Relaxed structures: F-43m LiZnP(110) on Pcca BiGaO3(001)

4 cells of LiZnP(110) on 3 of BiGaO3(001), with [001] along [100]; the film is strained by −4.1% and −4.9% in the plane and +1.9% along its normal. The learned potential PET-MAD placed the film on the substrate, for up to three pairs of terminations. DFT then relaxed up to 6 Å on each side of the interface, with the rest of the substrate held and the rest of the film rigid, and the same atoms of each slab alone.

The interface (24 Bi, 24 Ga, 44 Li, 72 O, 44 P and 44 Zn atoms), relaxed in r2SCAN+rVV10:
252
Lattice="0 5.4134 0 -15.4294 0 0 0 0 56" pbc="T T F"
O -12.032 3.028 7.091
O -6.889 3.028 7.091
O -1.746 3.028 7.091
Bi -10.56 4.145 8.101
Bi -5.417 4.145 8.101
Bi -0.274 4.145 8.101
Ga -12.72 2.04 8.432
Ga -7.577 2.04 8.432
Ga -2.434 2.04 8.432
O -14.514 2.176 8.748
O -9.371 2.176 8.748
O -4.228 2.176 8.748
O -11.798 0.543 9.02
O -6.655 0.543 9.02
O -1.512 0.543 9.02
O -11.81 3.261 9.716
O -6.667 3.261 9.716
O -1.524 3.261 9.716
O -14.548 4.848 10.212
O -9.405 4.848 10.212
O -4.262 4.848 10.212
Bi -10.368 1.34 10.519
Bi -5.225 1.34 10.519
Bi -0.081 1.34 10.519
Ga -12.977 4.161 10.861
Ga -7.834 4.161 10.861
Ga -2.691 4.161 10.861
O -13.55 2.678 11.875
O -8.406 2.678 11.875
O -3.263 2.678 11.875
O -12.117 5.403 11.934
O -6.973 5.403 11.934
O -1.83 5.403 11.934
Ga -12.858 1.353 12.987
Ga -7.715 1.353 12.987
Ga -2.572 1.353 12.987
Bi -10.286 4.06 13.253
Bi -5.143 4.06 13.253
Bi 0 4.06 13.253
O -14.242 0.512 13.874
O -9.099 0.512 13.874
O -3.956 0.512 13.874
O -11.473 2.194 13.874
O -6.33 2.194 13.874
O -1.187 2.194 13.874
O -14.242 3.219 14.881
O -9.099 3.219 14.881
O -3.956 3.219 14.881
O -11.473 4.901 14.881
O -6.33 4.901 14.881
O -1.187 4.901 14.881
Bi -10.286 1.353 15.503
Bi -5.143 1.353 15.503
Bi 0 1.353 15.503
Ga -12.858 4.06 15.768
Ga -7.715 4.06 15.768
Ga -2.572 4.06 15.768
O -13.576 0 16.847
O -8.432 0 16.847
O -3.289 0 16.847
O -12.14 2.707 16.847
O -6.997 2.707 16.847
O -1.854 2.707 16.847
Ga -12.858 1.353 17.926
Ga -7.715 1.353 17.926
Ga -2.572 1.353 17.926
Bi -10.286 4.06 18.192
Bi -5.143 4.06 18.192
Bi 0 4.06 18.192
O -11.473 0.512 18.813
O -6.33 0.512 18.813
O -1.187 0.512 18.813
O -14.242 2.194 18.813
O -9.099 2.194 18.813
O -3.956 2.194 18.813
O -11.473 3.219 19.82
O -6.33 3.219 19.82
O -1.187 3.219 19.82
O -14.242 4.901 19.82
O -9.099 4.901 19.82
O -3.956 4.901 19.82
Bi -10.286 1.353 20.442
Bi -5.143 1.353 20.442
Bi 0 1.353 20.442
Ga -12.858 4.06 20.707
Ga -7.715 4.06 20.707
Ga -2.572 4.06 20.707
O -13.67 2.719 21.742
O -8.485 2.685 21.712
O -3.284 2.677 21.788
O -12.162 5.377 21.821
O -7.012 5.387 21.781
O -1.954 5.321 21.96
Ga -12.763 1.482 22.754
Ga -7.594 1.46 22.767
Ga -2.493 1.456 22.946
Bi -10.169 4.104 23.024
Bi -4.983 4.165 23.079
O -5.992 2.23 23.237
O -11.184 2.226 23.345
Bi -0.229 4.142 23.478
O -0.926 2.152 23.602
O -8.712 0.559 23.937
O -13.781 0.619 24.047
O -3.58 0.561 24.167
O -8.759 3.235 24.58
O -3.774 3.291 24.666
O -13.938 3.352 24.788
O -11.089 4.822 24.824
O -6.14 4.956 24.757
Ga -12.855 4.8 25.135
Ga -7.887 4.738 25.195
Bi -5.182 1.582 25.401
O -1.124 4.686 25.419
Bi -10.094 1.57 25.456
Ga -2.979 4.68 25.618
Bi -14.842 1.665 25.832
O -8.593 0.286 26.6
O -13.135 0.401 26.663
O -4.064 0.243 26.761
Li -0.753 4.359 27.326
Li -8.601 4.362 27.928
Li -4.734 4.407 27.944
Li -12.463 4.466 27.937
P -10.498 2.848 28.099
P -6.57 2.849 28.053
P -2.703 2.974 28.05
P -14.35 2.949 28.239
Zn -8.478 1.567 28.297
Zn -12.437 1.618 28.352
Zn -4.554 1.62 28.415
Zn -0.875 1.851 28.725
Zn -6.596 4.131 30.135
P -12.372 0.119 30.234
P -8.522 0.095 30.209
P -4.671 0.118 30.249
Li -10.434 1.516 30.196
Li -6.601 1.521 30.191
Zn -10.45 4.141 30.18
Zn -2.737 4.18 30.155
P -0.827 0.148 30.26
Li -14.279 1.528 30.296
Li -2.792 1.525 30.324
Zn -14.32 4.238 30.296
Zn -12.37 1.475 32.289
Zn -8.52 1.455 32.264
Zn -4.683 1.47 32.295
Zn -0.824 1.49 32.31
P -10.447 2.836 32.274
P -6.601 2.841 32.267
P -14.313 2.857 32.3
P -2.75 2.864 32.286
Li -12.362 4.235 32.294
Li -8.521 4.233 32.276
Li -4.685 4.239 32.288
Li -0.831 4.249 32.301
P -12.385 0.141 34.339
P -8.528 0.141 34.339
P -4.671 0.141 34.339
P -0.813 0.141 34.339
Li -14.314 1.524 34.339
Li -10.457 1.524 34.339
Li -6.599 1.524 34.339
Li -2.742 1.524 34.339
Zn -14.315 4.181 34.339
Zn -10.457 4.181 34.339
Zn -6.6 4.181 34.339
Zn -2.743 4.181 34.339
Zn -12.386 1.474 36.389
Zn -8.528 1.474 36.389
Zn -4.671 1.474 36.389
Zn -0.814 1.474 36.389
P -14.314 2.848 36.389
P -10.457 2.848 36.389
P -6.599 2.848 36.389
P -2.742 2.848 36.389
Li -12.385 4.231 36.389
Li -8.528 4.231 36.389
Li -4.671 4.231 36.389
Li -0.813 4.231 36.389
P -12.385 0.141 38.44
P -8.528 0.141 38.44
P -4.671 0.141 38.44
P -0.813 0.141 38.44
Li -14.314 1.524 38.44
Li -10.457 1.524 38.44
Li -6.599 1.524 38.44
Li -2.742 1.524 38.44
Zn -14.315 4.181 38.44
Zn -10.457 4.181 38.44
Zn -6.6 4.181 38.44
Zn -2.743 4.181 38.44
Zn -12.386 1.474 40.491
Zn -8.528 1.474 40.491
Zn -4.671 1.474 40.491
Zn -0.814 1.474 40.491
P -14.314 2.848 40.491
P -10.457 2.848 40.491
P -6.599 2.848 40.491
P -2.742 2.848 40.491
Li -12.385 4.231 40.491
Li -8.528 4.231 40.491
Li -4.671 4.231 40.491
Li -0.813 4.231 40.491
P -12.385 0.141 42.541
P -8.528 0.141 42.541
P -4.671 0.141 42.541
P -0.813 0.141 42.541
Li -14.314 1.524 42.541
Li -10.457 1.524 42.541
Li -6.599 1.524 42.541
Li -2.742 1.524 42.541
Zn -14.315 4.181 42.541
Zn -10.457 4.181 42.541
Zn -6.6 4.181 42.541
Zn -2.743 4.181 42.541
Zn -12.386 1.481 44.572
Zn -8.528 1.481 44.572
Zn -4.671 1.481 44.572
Zn -0.814 1.481 44.572
P -14.314 2.855 44.577
P -10.457 2.855 44.577
P -6.599 2.855 44.577
P -2.742 2.855 44.577
Li -12.384 4.243 44.582
Li -8.527 4.243 44.582
Li -4.67 4.243 44.582
Li -0.812 4.243 44.582
P -12.385 0.107 46.647
P -8.528 0.107 46.647
P -4.671 0.107 46.647
P -0.813 0.107 46.647
Li -14.314 1.493 46.569
Li -10.457 1.493 46.569
Li -6.599 1.493 46.569
Li -2.742 1.493 46.569
Zn -14.314 4.131 46.684
Zn -10.457 4.131 46.684
Zn -6.599 4.131 46.684
Zn -2.742 4.131 46.684
Zn -12.386 1.809 48.266
Zn -8.528 1.809 48.266
Zn -4.671 1.809 48.266
Zn -0.814 1.809 48.266
P -14.315 2.893 48.761
P -10.457 2.893 48.761
P -6.6 2.893 48.761
P -2.743 2.893 48.761
Li -12.385 4.369 48.949
Li -8.528 4.369 48.949
Li -4.671 4.369 48.949
Li -0.813 4.369 48.949

The strained slab of F-43m LiZnP(110) alone (44 Li, 44 P and 44 Zn atoms), relaxed in r2SCAN+rVV10:
132
Lattice="0 5.4134 0 -15.4294 0 0 0 0 34.56" pbc="T T F"
Li -12.401 4.359 6.729
Li -8.544 4.359 6.727
Li -4.686 4.359 6.728
Li -0.829 4.359 6.727
P -14.329 2.864 6.926
P -10.472 2.864 6.926
P -6.615 2.865 6.926
P -2.757 2.864 6.926
Zn -12.401 1.782 7.447
Zn -8.543 1.782 7.447
Zn -4.686 1.782 7.447
Zn -0.829 1.782 7.447
Zn -14.329 4.11 9.012
Zn -10.471 4.11 9.012
Zn -6.614 4.11 9.012
Zn -2.757 4.109 9.012
P -12.4 0.084 9.066
P -8.543 0.084 9.066
P -4.686 0.084 9.066
P -0.828 0.084 9.066
Li -14.329 1.477 9.13
Li -10.472 1.477 9.129
Li -6.614 1.477 9.13
Li -2.757 1.477 9.129
Zn -12.4 1.45 11.141
Zn -8.543 1.45 11.141
Zn -4.685 1.45 11.141
Zn -0.828 1.45 11.141
P -14.329 2.825 11.131
P -10.471 2.825 11.131
P -6.614 2.825 11.131
P -2.757 2.825 11.131
Li -12.4 4.215 11.127
Li -8.543 4.215 11.127
Li -4.685 4.215 11.127
Li -0.828 4.215 11.127
P -12.4 0.112 13.178
P -8.542 0.112 13.178
P -4.685 0.112 13.178
P -0.828 0.112 13.178
Li -14.328 1.495 13.178
Li -10.471 1.495 13.178
Li -6.614 1.495 13.178
Li -2.756 1.495 13.178
Zn -14.329 4.151 13.178
Zn -10.471 4.151 13.178
Zn -6.614 4.151 13.178
Zn -2.757 4.151 13.178
Zn -12.4 1.445 15.228
Zn -8.543 1.445 15.228
Zn -4.685 1.445 15.228
Zn -0.828 1.445 15.228
P -14.328 2.818 15.228
P -10.471 2.818 15.228
P -6.614 2.818 15.228
P -2.756 2.818 15.228
Li -12.4 4.202 15.228
Li -8.542 4.202 15.228
Li -4.685 4.202 15.228
Li -0.828 4.202 15.228
P -12.4 0.112 17.279
P -8.542 0.112 17.279
P -4.685 0.112 17.279
P -0.828 0.112 17.279
Li -14.328 1.495 17.279
Li -10.471 1.495 17.279
Li -6.614 1.495 17.279
Li -2.756 1.495 17.279
Zn -14.329 4.151 17.279
Zn -10.471 4.151 17.279
Zn -6.614 4.151 17.279
Zn -2.757 4.151 17.279
Zn -12.4 1.445 19.33
Zn -8.543 1.445 19.33
Zn -4.685 1.445 19.33
Zn -0.828 1.445 19.33
P -14.328 2.818 19.33
P -10.471 2.818 19.33
P -6.614 2.818 19.33
P -2.756 2.818 19.33
Li -12.4 4.202 19.33
Li -8.542 4.202 19.33
Li -4.685 4.202 19.33
Li -0.828 4.202 19.33
P -12.4 0.112 21.38
P -8.542 0.112 21.38
P -4.685 0.112 21.38
P -0.828 0.112 21.38
Li -14.328 1.495 21.38
Li -10.471 1.495 21.38
Li -6.614 1.495 21.38
Li -2.756 1.495 21.38
Zn -14.329 4.151 21.38
Zn -10.471 4.151 21.38
Zn -6.614 4.151 21.38
Zn -2.757 4.151 21.38
Zn -12.4 1.452 23.412
Zn -8.543 1.452 23.412
Zn -4.685 1.452 23.412
Zn -0.828 1.452 23.412
P -14.328 2.825 23.416
P -10.471 2.825 23.416
P -6.614 2.825 23.416
P -2.756 2.825 23.416
Li -12.399 4.213 23.421
Li -8.541 4.213 23.421
Li -4.684 4.213 23.421
Li -0.827 4.213 23.421
Li -14.328 1.463 25.408
Li -10.471 1.463 25.408
Li -6.614 1.463 25.408
Li -2.756 1.463 25.408
P -12.4 0.077 25.486
P -8.542 0.077 25.486
P -4.685 0.077 25.486
P -0.828 0.077 25.486
Zn -14.328 4.101 25.523
Zn -10.471 4.101 25.523
Zn -6.614 4.101 25.523
Zn -2.756 4.101 25.523
Zn -12.4 1.779 27.105
Zn -8.543 1.779 27.105
Zn -4.686 1.779 27.105
Zn -0.828 1.779 27.105
P -14.329 2.864 27.6
P -10.472 2.864 27.6
P -6.614 2.864 27.6
P -2.757 2.864 27.6
Li -12.4 4.339 27.788
Li -8.542 4.339 27.788
Li -4.685 4.339 27.788
Li -0.828 4.339 27.788
